Relaxed structures: amorphous SiO2/HfO2 with an oxide layer of 50% Li and 50% Mo

Each slab has the added oxide between SiO2 below and HfO2 above. Learned potentials melted, quenched and relaxed it. DFT then relaxed only its middle, for up to 12 steps.

A slab (Hf24Li4Mo4O110Si24), relaxed in r2SCAN:
166
Lattice="10.5 0 0 0 10.5 0 0 0 29" pbc="T T F"
O 1.223 1.496 5.232
O 0.797 4.043 5.225
O 8.543 4.627 5.201
O 10.306 6.548 5.223
O 3.434 2.932 5.516
O 5.775 4.204 5.462
O 0.224 9.252 5.561
Si 10.056 5 5.705
Si 1.808 2.898 5.841
Si 1.114 0.074 6.013
Si 7.151 4.893 6.025
O 6.842 6.506 6.057
O 2.092 7.518 6.053
Si 0.482 7.724 6.105
O 2.669 10.062 6.067
Si 4.738 3.371 6.419
O 4.549 8.046 6.363
Si 3.081 8.616 6.701
Si 5.918 7.465 6.994
O 5.706 2.26 7.189
O 10.038 4.964 7.337
O 0.391 0.531 7.382
O 1.788 3.089 7.479
O 7.397 4.171 7.472
O 6.677 8.809 7.476
O 8.363 1.619 7.567
O 4.088 4.281 7.615
O 0.072 7.45 7.681
Si 7.131 2.637 7.956
Si 9.507 0.617 8.189
O 1.87 5.605 8.341
O 5.611 6.534 8.287
O 2.691 8.867 8.266
O 8.942 9.605 8.294
Si 2.647 4.184 8.351
Si 0.286 5.98 8.361
Si 7.537 9.067 8.822
Li 1.429 1.64 9.292
O 6.869 2.651 9.538
O 4.435 10.321 9.625
O 9.955 1.141 9.681
Si 6.491 6.467 9.699
O 7.539 7.726 9.664
Si 3.126 9.37 9.717
O 6.983 10.307 9.677
O 2.442 3.498 9.822
O 10.181 5.901 9.822
O 7.579 5.297 9.974
O 1.957 10.352 10.284
O 3.429 8.078 10.604
Si 5.698 10.382 10.657
O 4.706 3.567 10.829
Si 8.973 5.48 10.813
O 5.497 6.56 10.938
Si 6.094 2.768 10.972
Si 9.685 0.743 11.281
Si 3.189 3.304 11.312
O 9.193 9.69 11.381
O 5.768 1.258 11.452
O 9.384 4.128 11.559
Si 4.67 7.777 11.647
O 5.653 9.092 11.606
O 2.964 1.761 11.709
Si 2.071 0.419 11.878
O 8.603 1.686 11.945
O 8.826 6.672 11.91
O 0.554 0.951 12.084
O 6.91 3.552 12.098
Si 8.434 3.203 12.531
O 2.66 4.262 12.457
Mo 9.2 8.319 12.672
O 2.613 9.792 12.814
O 4.153 7.448 13.074
O 0.274 8.363 13.341
O 1.701 6.266 13.83
O 8.084 8.565 13.884
Si 2.357 4.817 14
O 8.69 3.403 14.062
Hf 2.478 8.074 14.063
O 1.262 3.859 14.734
O 3.698 4.8 14.899
O 6.209 5.716 15.023
O 7.76 0.648 15.065
O 10.448 1.387 15.061
O 2.695 1.844 15.365
O 1.867 9.236 15.536
O 4.702 10.366 15.521
O 3.641 7.301 15.606
Hf 8.476 2.295 15.73
Mo 1.042 2.403 15.914
Mo 4.811 5.985 15.979
Li 7.536 6.703 16.188
O 9.316 7.586 16.284
Hf 2.927 0.075 16.357
Hf 6.315 0.478 16.382
O 6.607 2.661 16.386
O 10.126 3.351 16.82
O 5.845 7.255 17.006
O 1.456 1.302 17.459
O 4.616 4.956 17.566
O 8.639 1.384 17.715
O 6.934 9.646 17.778
Mo 10.019 7.763 17.858
O 7.575 4.771 18.001
O 0.55 6.412 18.143
O 3.765 9.978 18.096
O 5.684 1.276 18.204
O 0.509 9.268 18.204
Hf 5.86 3.334 18.305
Hf 5.292 8.491 18.498
Hf 9.105 3.351 18.685
O 3.537 7.437 18.793
Li 2.311 8.787 18.864
O 8.66 7.542 19.017
O 4.074 2.785 19.194
Hf 7.494 0.539 19.346
Hf 0.463 0.59 19.448
O 0.11 2.473 19.51
O 7.407 2.565 19.515
Hf 4.079 0.898 19.629
Hf 3.986 5.724 19.621
Hf 7.495 5.974 19.654
O 5.934 7.243 19.816
Li 0.624 5.569 19.932
O 5.815 4.697 20.034
O 9.23 10.259 20.043
O 9.221 4.849 20.075
O 2.339 4.933 20.131
O 5.702 10.097 20.079
O 2.268 10.42 20.075
O 0.527 0.815 21.747
O 4.034 0.811 21.742
O 7.539 0.811 21.742
O 4.043 6.066 21.748
O 0.537 6.067 21.756
O 7.538 6.064 21.751
O 0.535 3.541 21.945
O 4.038 3.538 21.933
O 7.537 3.536 21.942
O 0.533 8.786 21.948
O 4.034 8.786 21.941
O 7.537 8.783 21.944
Hf 2.288 4.657 22.232
Hf 5.788 4.655 22.23
Hf 9.285 4.656 22.238
Hf 2.283 9.903 22.231
Hf 5.786 9.9 22.225
Hf 9.283 9.903 22.232
Hf 0.533 2.068 23.332
Hf 4.036 2.068 23.324
Hf 7.534 2.063 23.328
Hf 0.535 7.319 23.341
Hf 4.036 7.317 23.335
Hf 7.535 7.316 23.338
O 2.283 0.776 23.699
O 5.786 0.772 23.694
O 9.281 0.773 23.705
O 2.294 6.025 23.706
O 5.787 6.022 23.707
O 9.284 6.024 23.713
O 2.289 3.216 23.754
O 5.782 3.214 23.755
O 9.283 3.215 23.762
O 2.285 8.468 23.762
O 5.785 8.465 23.758
O 9.283 8.467 23.766

A slab (Hf24Li4Mo4O110Si24), relaxed in r2SCAN:
166
Lattice="10.5 0 0 0 10.5 0 0 0 29" pbc="T T F"
O 4.267 8.167 5.142
O 5.078 5.465 5.196
O 4.216 2.88 5.27
O 3.462 0.288 5.385
O 9.48 2.924 5.582
O 6.843 3.628 5.634
O 1.594 2.156 5.664
Si 5.203 6.975 5.821
O 1.657 8.867 5.781
Si 3.172 1.799 5.941
Si 5.261 3.991 5.895
O 6.788 7.422 5.923
Si 3.259 9.254 5.892
O 10.28 0.239 6.017
O 8.656 5.58 6.105
Si 0.085 1.847 6.213
Si 8.335 3.964 6.209
O 9.494 8.159 6.153
Si 0.212 9.227 6.504
Si 8.275 7.118 6.585
O 4.516 6.729 7.261
O 4.916 3.97 7.508
O 3.715 9.208 7.463
O 3.427 1.845 7.552
O 0.013 2.103 7.815
O 8.313 3.641 7.79
O 0.502 9.185 8.123
O 8.092 7.309 8.205
Si 3.869 7.798 8.26
Si 4.4 2.756 8.481
Si 9.313 2.744 8.683
O 2.362 7.375 8.688
O 5.733 1.923 8.876
O 8.422 1.507 9.293
Si 1.072 8.163 9.317
O 10.401 7.034 9.474
O 4.702 7.796 9.638
Li 9.797 10.086 9.605
Si 8.82 7.45 9.682
O 3.594 3.226 9.793
O 10.041 3.685 9.754
Si 6.939 1.831 9.955
O 8.697 8.867 10.368
O 1.252 9.197 10.501
O 8.118 6.291 10.633
O 7.193 3.249 10.729
O 6.671 0.702 11.077
O 1.39 2.478 11.193
Si 3.019 2.751 11.236
Si 0.23 3.665 11.202
Si 4.45 7.598 11.22
O 1.009 5.046 11.524
O 3.742 1.344 11.592
O 3.163 6.679 11.659
Li 1.249 10.454 11.726
O 5.727 6.795 11.789
O 4.311 9.115 11.775
Si 7.266 6.385 11.985
O 9.499 3.363 12.213
Si 7.867 3.478 12.209
O 3.287 4.03 12.23
Si 2.39 5.41 12.299
Si 4.105 0.027 12.502
Si 6.886 0.749 12.693
O 7.398 4.934 12.731
O 7.867 7.51 13.019
O 7.3 2.257 13.114
O 8.043 10.216 13.156
O 5.446 0.369 13.343
O 0.241 9.84 13.383
O 2.759 10.384 13.379
O 10.392 7.291 13.49
Mo 9.113 8.722 13.588
O 2.008 5.722 13.872
O 1.704 2.438 14.02
Si 1.589 9.787 14.311
Si 1.055 6.889 14.558
O 5.303 7.807 14.562
O 1.988 8.253 14.691
O 5.712 4.614 15.167
O 8.974 8.746 15.266
O 8.319 3.436 15.446
Li 3.836 4.709 15.364
O 1.424 0.218 15.617
Mo 1.727 2.11 15.682
Mo 7.228 4.635 15.994
O 0.391 6.47 15.962
Mo 4.387 7.952 15.968
O 7.986 6.257 16.068
O 3.199 3.051 16.206
O 3.361 6.458 16.202
O 3.947 9.691 16.208
O 0.385 2.986 16.301
Li 0.723 4.768 16.672
Hf 9.425 6.944 17.449
O 5.347 7.655 17.475
O 10.426 8.715 17.734
O 7.121 4.156 17.783
O 2.219 1.335 17.92
O 7.58 1.193 18.049
O 10.036 1.244 18.043
O 4.75 1.381 18.011
O 9.734 4.838 17.951
O 7.918 8.266 18.049
O 4.658 4.735 18.057
O 2.068 4.785 18.103
O 2.681 8.282 18.163
Hf 3.547 10.217 18.186
Hf 8.866 2.928 18.304
Hf 3.585 3.028 18.383
Hf 3.483 6.366 18.386
Hf 8.93 10.058 18.45
O 10.312 6.761 19.348
O 5.14 9.797 19.348
Hf 6.182 1.219 19.479
Hf 0.934 1.319 19.55
Hf 6.413 8.091 19.462
Hf 1.065 8.389 19.478
Hf 6.134 4.762 19.568
Hf 0.706 4.91 19.56
O 10.29 3.071 19.746
O 5.077 2.999 19.842
O 4.985 6.572 19.757
O 7.497 6.37 19.949
O 10.311 10.025 19.914
O 2.356 10.143 19.924
O 2.331 2.943 19.993
O 7.628 3.017 19.956
O 2.223 6.499 20.015
O 7.572 9.965 20.002
O 6.408 1.249 21.64
O 1.158 1.252 21.639
O 1.158 4.75 21.641
O 6.406 4.752 21.641
O 6.408 8.247 21.639
O 1.158 8.252 21.639
O 8.938 1.248 21.839
O 3.686 1.252 21.84
O 8.936 4.746 21.84
O 3.686 4.754 21.84
O 8.937 8.249 21.837
O 3.687 8.252 21.838
Hf 2.575 3.002 22.124
Hf 7.825 2.997 22.125
Hf 2.575 6.503 22.125
Hf 7.825 6.498 22.124
Hf 2.575 10.001 22.124
Hf 7.826 10 22.124
Hf 5.161 1.25 23.227
Hf 10.414 1.247 23.227
Hf 10.412 4.746 23.227
Hf 5.16 4.752 23.228
Hf 5.163 8.25 23.226
Hf 10.411 8.247 23.226
O 1.209 2.999 23.597
O 6.456 2.999 23.596
O 1.209 6.501 23.598
O 6.46 6.503 23.599
O 9.269 6.498 23.649
O 1.209 9.999 23.597
O 6.458 10.002 23.596
O 4.015 3.004 23.652
O 9.268 2.997 23.652
O 4.018 6.504 23.651
O 4.017 10 23.651
O 9.268 9.998 23.651

A slab (Hf24Li4Mo4O110Si24), relaxed in r2SCAN:
166
Lattice="10.5 0 0 0 10.5 0 0 0 29" pbc="T T F"
O 6.141 0.869 5.158
O 5.346 5.989 5.336
O 4.824 8.987 5.279
O 8.602 1.873 5.445
O 6.362 3.542 5.385
O 3.577 0.885 5.778
Si 7.016 2.098 5.785
Si 4.957 0.007 5.886
O 0.947 1.643 5.919
O 10.083 3.88 5.908
Si 5.143 7.518 5.946
O 1.465 5.712 6.012
O 9.335 6.486 5.969
Si 9.977 2.309 6.254
Si 5.979 4.816 6.315
O 6.708 7.78 6.426
Si 10.425 5.354 6.464
Si 2.174 0.802 6.599
O 1.809 9.721 6.571
Si 7.979 6.825 6.844
O 3.753 7.246 6.809
O 7.331 5.355 7.034
Si 2.366 6.455 7.163
O 6.782 2.084 7.398
O 5.356 10.391 7.484
O 5.014 4.557 7.595
O 1.222 7.476 7.708
O 9.706 1.882 7.8
Si 1.21 9.049 7.918
O 10.347 5.186 8.08
O 2.41 1.189 8.195
O 8.545 7.534 8.164
O 10.334 9.829 8.194
Si 6.513 0.741 8.255
O 2.702 5.34 8.29
O 7.905 10.429 8.273
Si 9.359 0.531 8.635
Si 4.13 4.897 8.911
O 2.127 9.311 9.239
Si 2.482 0.354 9.606
Si 10.288 5.664 9.632
O 6.173 1.254 9.734
Si 8.668 7.321 9.747
O 4.857 6.049 9.772
O 3.909 3.61 9.883
O 10.33 7.327 9.993
O 8.669 5.683 10.058
O 9.433 0.809 10.229
O 3.901 0.252 10.307
O 7.657 8.328 10.449
O 0.886 4.92 10.522
O 1.474 0.92 10.711
Si 5.249 0.794 10.966
Si 0.019 1.226 11.365
Si 4.54 6.304 11.381
Li 1.855 7.963 11.419
Si 4.081 3.507 11.495
O 10.488 2.821 11.602
O 3.055 6.665 11.647
Si 6.684 8.587 11.741
O 5.988 10.05 11.688
O 4.872 2.123 11.853
Si 1.014 4.027 11.863
O 5.716 7.321 11.858
O 2.55 3.469 12.145
O 4.901 4.789 12.077
O 10.274 0.566 12.804
O 7.744 8.585 12.937
O 2.065 9.126 12.958
O 0.477 4.812 13.159
O 9.641 6.87 13.792
Li 2.8 2.313 13.863
O 4.645 8.7 13.925
O 3.631 0.691 14.076
Si 8.644 8.085 14.126
Li 6.486 4.896 14.19
Si 9.837 5.3 14.199
Mo 3.18 9.517 14.24
O 8.406 4.557 14.387
Hf 0.054 0.705 14.778
O 1.166 2.36 14.823
O 9.347 9.361 14.845
O 3.627 3.372 15.292
O 5.032 6.102 15.385
O 7.716 7.688 15.415
O 1.567 10.167 15.613
O 6.502 3.435 15.708
O 10.406 4.942 15.695
O 9.273 1.635 16.04
O 3.159 8.297 15.988
Hf 1.579 3.72 16.244
Hf 8.682 3.746 16.402
Mo 4.931 3.167 16.49
O 2.519 5.602 16.496
Mo 3.885 6.726 16.497
Mo 8.282 9.036 16.643
O 7.076 10.265 16.753
O 9.842 9.759 17.229
O 5.063 1.582 17.272
O 10.495 3.221 17.572
Hf 1.74 9.567 17.58
O 2.523 3.121 17.81
O 4.883 4.384 17.76
O 8.165 5.005 17.789
O 7.909 7.896 17.961
O 4.705 7.076 18.075
O 1.147 7.746 18.087
Hf 9.709 1.265 18.187
O 7.906 2.528 18.171
O 3.483 9.6 18.447
O 1.052 0.711 18.508
Li 6.525 6.107 18.561
Hf 6.483 1.017 18.711
O 8.352 0.114 19.215
Hf 1.263 3.355 19.51
O 6.039 9.817 19.549
Hf 8.302 4.061 19.61
O 2.525 4.992 19.706
O 10.297 4.972 19.663
Hf 0.999 6.657 19.703
Hf 4.482 8.471 19.694
Hf 4.41 3.907 19.864
O 6.38 4.69 19.873
Hf 7.943 8.714 19.864
O 9.811 2.415 20.043
O 5.881 2.199 20.108
O 6.349 7.488 20.233
O 9.7 7.641 20.224
O 2.944 2.477 20.285
O 2.787 7.543 20.299
O 1.03 3.596 21.88
O 4.524 3.599 21.878
O 8.032 3.596 21.877
O 1.029 8.845 21.875
O 4.524 8.848 21.875
O 8.031 8.846 21.872
O 1.033 1.069 22.069
O 4.532 1.073 22.069
O 8.033 1.071 22.07
O 1.034 6.318 22.07
O 4.531 6.322 22.07
O 8.034 6.32 22.064
Hf 2.781 2.19 22.362
Hf 6.283 2.188 22.361
Hf 9.784 2.187 22.362
Hf 2.782 7.439 22.361
Hf 6.284 7.437 22.356
Hf 9.784 7.437 22.357
Hf 1.033 4.852 23.464
Hf 4.532 4.855 23.461
Hf 8.034 4.854 23.457
Hf 1.032 10.101 23.459
Hf 4.531 10.104 23.459
Hf 8.033 10.1 23.457
O 2.781 3.563 23.834
O 6.281 3.563 23.829
O 9.783 3.56 23.832
O 2.78 8.812 23.83
O 6.282 8.811 23.824
O 9.781 8.809 23.827
O 2.783 0.754 23.888
O 6.282 0.752 23.887
O 9.783 0.75 23.889
O 2.785 6.005 23.891
O 6.285 6.003 23.884
O 9.781 6.003 23.886

A slab (Hf24Li4Mo4O110Si24), relaxed in r2SCAN:
166
Lattice="10.5 0 0 0 10.5 0 0 0 29" pbc="T T F"
O 1.266 4.502 5.147
O 9.204 5.132 5.324
O 0.423 7.21 5.256
O 2.024 1.841 5.473
O 6.231 4.824 5.512
O 1.295 9.807 5.541
O 7.524 7.031 5.581
Si 0.225 5.643 5.712
O 9.134 9.117 5.695
O 6.347 9.361 5.662
O 3.734 3.728 5.856
Si 7.704 5.474 5.919
Si 2.143 3.384 5.976
Si 0.193 8.676 5.981
Si 7.675 8.526 6.142
O 3.873 10.435 6.064
Si 2.305 0.413 6.206
Si 4.957 4.532 6.541
Si 5.14 9.681 6.737
O 4.251 5.845 7.179
O 0.579 5.734 7.306
O 1.551 3.405 7.518
O 7.866 5.01 7.467
O 4.654 8.32 7.477
O 0.396 8.59 7.572
O 2.048 0.667 7.79
O 5.615 3.677 7.758
O 7.579 8.41 7.768
O 5.914 10.472 7.939
O 7.849 2.363 8.207
Si 7.139 3.821 8.287
Si 4.088 7.032 8.267
Si 1.022 4.642 8.43
O 2.556 7.418 8.617
Si 7.001 9.549 8.762
Si 1.189 8.236 8.92
O 8.173 0.008 9.261
Si 2.086 0.571 9.393
O 2.207 5.191 9.402
Si 7.698 1.512 9.57
O 0.05 3.922 9.567
O 4.888 6.609 9.602
O 1.716 9.546 9.736
O 7.251 4.301 9.82
O 3.539 1.089 9.9
O 0.187 7.459 9.938
O 6.242 8.845 9.967
O 0.944 1.474 10.091
O 6.178 1.625 10.143
O 8.729 2.014 10.666
Si 0.661 2.907 10.738
Si 4.788 1.286 10.903
Si 2.241 5.113 11.034
Si 7.621 4.986 11.232
O 8.871 5.997 11.154
Si 4.95 6.466 11.218
O 2.081 3.514 11.276
Si 10.247 6.864 11.408
Si 5.953 9.136 11.526
O 3.606 5.682 11.651
O 6.259 5.684 11.716
O 4.988 10.409 11.708
O 0.968 5.804 11.758
O 4.525 2.439 12.031
O 5.064 7.877 12.012
O 7.446 9.39 12.108
Si 8.782 2.482 12.206
O 10.374 2.88 12.197
O 7.896 3.821 12.347
O 10.064 7.872 12.619
O 8.333 1.271 13.143
Si 7.811 10.24 13.449
O 2.63 1.01 13.695
Mo 3.621 2.369 13.694
Li 0.654 3.895 13.892
O 2.635 3.757 14.072
O 6.365 10.328 14.138
O 1.527 8.674 14.181
O 8.948 9.523 14.328
Mo 10.401 8.33 14.598
O 9.432 3.634 14.795
O 4.847 2.154 15.008
O 10.066 6.682 15.033
Li 3.087 8.671 15.258
Li 8.748 5.322 15.542
O 2.802 6.706 15.562
O 10.196 1.224 15.726
Hf 5.849 0.377 15.917
Li 5.78 3.677 15.876
O 7.469 1.674 16.023
Mo 9.088 2.455 16.069
O 1.079 4.396 16.447
O 4.07 9.995 16.392
O 7.468 4.26 16.535
O 4.099 4.458 16.463
O 0.179 8.944 16.45
Mo 2.633 5.333 16.573
O 6.951 9.46 16.714
O 9.655 2.836 17.84
O 1.974 0.712 18.211
O 5.691 0.884 18.153
O 2.028 6.03 18.224
O 5.918 6.268 18.178
Hf 0.489 9.729 18.218
Hf 3.823 10.198 18.329
O 9.118 0.142 18.383
Hf 7.071 4.644 18.377
O 9.173 5.538 18.397
Hf 0.493 4.345 18.559
Hf 7.183 9.801 18.578
O 2.462 8.755 18.731
O 2.271 3.446 18.759
O 5.364 3.611 18.8
O 5.252 8.97 19.102
O 0.109 8.147 19.432
O 7.692 8.15 19.535
O 7.646 2.995 19.626
Hf 9.17 1.687 19.741
Hf 5.784 2.096 19.839
Hf 5.742 7.154 19.835
Hf 1.966 1.901 19.869
Hf 9.145 6.817 19.875
Hf 2.042 7.167 19.866
O 0.192 2.979 20.084
O 3.887 1.004 20.157
O 0.413 0.456 20.252
O 7.349 0.585 20.285
O 0.491 5.737 20.273
O 7.339 5.764 20.323
O 3.87 6.472 20.313
O 2.142 4.041 21.895
O 5.646 4.033 21.898
O 9.142 4.036 21.895
O 2.137 9.287 21.895
O 5.643 9.284 21.9
O 9.134 9.287 21.898
O 2.142 1.311 22.096
O 5.643 1.308 22.103
O 9.14 1.312 22.099
O 2.14 6.564 22.081
O 5.639 6.557 22.088
O 9.137 6.561 22.085
Hf 0.389 0.197 22.384
Hf 3.89 0.197 22.391
Hf 7.391 0.194 22.392
Hf 0.389 5.446 22.373
Hf 3.888 5.444 22.378
Hf 7.389 5.442 22.378
Hf 2.143 2.783 23.481
Hf 5.644 2.779 23.485
Hf 9.144 2.782 23.483
Hf 2.139 8.027 23.474
Hf 5.64 8.025 23.479
Hf 9.138 8.026 23.477
O 0.391 4.072 23.846
O 0.385 9.316 23.849
O 0.393 1.631 23.912
O 3.892 1.631 23.917
O 7.394 1.629 23.919
O 3.889 4.071 23.85
O 7.394 4.07 23.853
O 0.39 6.876 23.901
O 3.887 6.875 23.904
O 7.389 6.873 23.905
O 3.885 9.315 23.853
O 7.388 9.314 23.858

A slab (Hf24Li4Mo4O110Si24), relaxed in r2SCAN:
166
Lattice="10.5 0 0 0 10.5 0 0 0 29" pbc="T T F"
O 4.432 2.27 5.116
O 1.666 3.479 5.233
O 6.175 0.134 5.402
O 7.003 2.709 5.534
O 9.395 3.806 5.46
Si 5.783 1.675 5.843
Si 3.135 2.977 5.849
O 8.606 9.774 5.785
O 7.207 5.324 6.076
O 6.801 7.912 6.058
O 0.163 8.031 6.108
Si 0.353 3.848 6.185
Si 7.929 3.869 6.187
Si 7.053 9.508 6.228
O 0.58 0.2 6.342
O 3.737 4.37 6.414
Si 10.016 9.482 6.525
O 2.503 6.864 6.561
O 0.433 5.36 6.801
O 2.725 1.775 6.855
Si 6.63 6.561 6.963
Si 0.928 6.899 7.014
Si 3.577 5.791 7.16
Si 1.262 1.297 7.344
O 0.365 2.667 7.331
O 5.041 6.431 7.252
O 5.627 1.62 7.478
O 8.175 3.65 7.774
O 6.676 9.743 7.801
O 9.646 9.429 8.093
O 7.392 6.573 8.408
Si 6.426 0.661 8.536
O 2.892 5.455 8.592
O 0.65 7.372 8.569
O 1.536 0.612 8.773
O 7.923 1.244 8.798
Si 7.871 2.867 9.176
Si 10.157 8.442 9.299
O 3.787 2.973 9.408
O 5.438 0.714 9.811
O 6.357 3.141 9.766
Si 3.107 4.409 9.822
Si 7.434 7.376 9.846
O 9.064 7.535 10.08
Si 5.037 2.283 10.17
Si 1.431 0.145 10.305
O 0.3 9.47 10.399
O 8.793 3.214 10.465
O 1.71 4.018 10.537
O 6.896 8.735 10.469
O 6.568 6.177 10.561
O 2.825 9.9 10.673
O 4.225 7.62 10.786
O 4.168 5.045 10.873
O 1.181 1.448 11.249
Si 5.106 6.326 11.202
Li 5.966 10.034 11.437
Si 3.343 8.7 11.618
O 4.721 2.038 11.719
Si 1.35 3.003 11.771
Si 8.843 3.29 12.109
Li 8.005 8.801 12.129
O 10.437 3.517 12.41
O 2.183 7.998 12.518
O 7.785 4.439 12.687
O 8.448 1.903 12.839
O 2.605 3.094 12.819
O 5.546 6.249 12.77
O 4.227 9.252 12.849
Si 4.157 2.651 13.109
O 7.031 10.188 13.075
Si 6.378 4.966 13.34
O 5.267 3.812 13.421
O 8.931 7.884 13.671
Si 7.848 0.802 13.884
Li 5.45 9.785 14.103
O 4.303 1.65 14.336
Mo 2.866 8.381 14.317
O 9.057 0.004 14.73
O 6.627 5.515 14.881
O 2.361 6.876 14.946
O 1.782 9.738 14.933
O 6.965 1.521 15.036
Mo 9.038 8.678 15.191
O 4.275 8.721 15.302
O 1.563 1.828 15.405
O 4.359 3.993 16.019
Hf 5.4 2.108 16.064
O 10.459 8.112 16.055
O 7.602 8.224 16.117
Mo 2.197 0.547 16.295
Mo 5.578 5.28 16.371
Li 2.355 5.518 16.466
O 3.911 0.753 16.636
O 4.352 6.521 16.645
O 6.567 3.668 16.916
O 2.143 9.376 17.632
O 1.793 4.207 17.81
O 1.575 1.294 17.888
O 6.077 1.345 17.884
O 6.418 6.04 17.862
O 2.097 6.84 18.036
O 9.183 9.321 18.031
O 9.241 1.556 18.117
O 9.226 4.061 18.081
O 9.222 6.812 18.108
O 5.653 8.902 18.061
Hf 3.788 8.126 18.172
Hf 0.378 8.078 18.301
Hf 7.535 8.108 18.334
Hf 7.628 2.739 18.429
Hf 0.383 2.982 18.475
O 4.052 4.391 19.381
Hf 5.616 0.151 19.516
Hf 2.231 5.349 19.458
Hf 9.222 0.164 19.583
Hf 2.232 0.293 19.624
Hf 9.188 5.476 19.587
O 3.812 9.507 19.637
Hf 5.669 5.392 19.707
O 0.533 9.555 19.724
O 7.34 4.241 19.762
O 4.065 6.896 19.836
O 7.417 9.586 19.761
O 3.937 1.447 20.021
O 0.461 4.316 19.978
O 0.417 6.85 20
O 7.444 6.862 20.037
O 0.489 1.62 20.082
O 7.451 1.556 20.071
O 2.203 0.433 21.692
O 5.704 0.437 21.692
O 9.21 0.433 21.692
O 2.202 5.683 21.693
O 5.701 5.685 21.691
O 9.21 5.684 21.692
O 2.202 2.961 21.888
O 5.699 2.964 21.885
O 9.2 2.961 21.89
O 2.199 8.211 21.891
O 5.699 8.213 21.888
O 9.196 8.21 21.89
Hf 0.451 1.848 22.175
Hf 3.95 1.849 22.175
Hf 7.449 1.851 22.176
Hf 0.448 7.098 22.178
Hf 3.948 7.1 22.177
Hf 7.447 7.1 22.178
Hf 2.202 4.434 23.277
Hf 5.7 4.435 23.275
Hf 9.203 4.435 23.276
Hf 2.2 9.685 23.277
Hf 5.699 9.686 23.277
Hf 9.2 9.684 23.277
O 0.452 0.478 23.65
O 3.949 0.48 23.648
O 7.452 0.48 23.646
O 3.95 5.731 23.65
O 7.451 5.729 23.647
O 0.451 3.288 23.699
O 3.952 3.289 23.701
O 7.448 3.29 23.701
O 0.452 5.729 23.652
O 0.447 8.538 23.702
O 3.95 8.54 23.703
O 7.446 8.539 23.705
